Relaxed structures from a DFT study of the etch step CF4(g) → CF3 (on 1 Cu) + F (on 2 Cu) (CF4 breaking its C-F bond) on bare Cu(100)

They can include metastable forms and reference structures, such as a clean host or a free molecule. Learned potentials proposed many of the starting structures, and made any amorphous part.

A slab (CCu64F4), relaxed in r2SCAN+rVV10 with the first 32 atoms held:
69
Lattice="10.07 0 0 0 10.07 0 0 0 22.5" pbc="T T F"
Cu 1.259 1.259 6
Cu 3.776 1.259 6
Cu 6.294 1.259 6
Cu 8.811 1.259 6
Cu 1.259 3.776 6
Cu 3.776 3.776 6
Cu 6.294 3.776 6
Cu 8.811 3.776 6
Cu 1.259 6.294 6
Cu 3.776 6.294 6
Cu 6.294 6.294 6
Cu 8.811 6.294 6
Cu 1.259 8.811 6
Cu 3.776 8.811 6
Cu 6.294 8.811 6
Cu 8.811 8.811 6
Cu 0 0 7.78
Cu 2.518 0 7.78
Cu 5.035 0 7.78
Cu 7.552 0 7.78
Cu 0 2.518 7.78
Cu 2.518 2.518 7.78
Cu 5.035 2.518 7.78
Cu 7.552 2.518 7.78
Cu 0 5.035 7.78
Cu 2.518 5.035 7.78
Cu 5.035 5.035 7.78
Cu 7.552 5.035 7.78
Cu 0 7.552 7.78
Cu 2.518 7.552 7.78
Cu 5.035 7.552 7.78
Cu 7.552 7.552 7.78
Cu 1.258 1.258 9.578
Cu 3.776 1.258 9.578
Cu 6.295 1.258 9.577
Cu 8.812 1.258 9.578
Cu 1.258 3.776 9.577
Cu 3.776 3.776 9.579
Cu 6.294 3.776 9.578
Cu 8.812 3.777 9.577
Cu 1.258 6.295 9.577
Cu 3.776 6.295 9.577
Cu 6.294 6.294 9.578
Cu 8.811 6.294 9.578
Cu 1.258 8.812 9.578
Cu 3.776 8.811 9.577
Cu 6.294 8.811 9.578
Cu 8.811 8.811 9.578
Cu 0 0 11.315
Cu 2.518 0 11.314
Cu 7.552 0 11.315
Cu 0 2.518 11.314
Cu 2.516 2.517 11.312
Cu 5.037 2.515 11.31
Cu 7.554 2.518 11.313
Cu -0.001 5.035 11.314
Cu 2.515 5.037 11.31
Cu 5.035 5.037 11.311
Cu 7.552 5.035 11.314
Cu 0 7.553 11.315
Cu 2.518 7.553 11.314
Cu 5.035 7.553 11.314
Cu 7.552 7.552 11.315
Cu 5.035 10.068 11.313
F 4.99 2.636 14.374
F 4.445 4.731 14.431
F 2.906 3.21 14.48
C 4.133 3.519 14.869
F 4.196 3.499 16.189
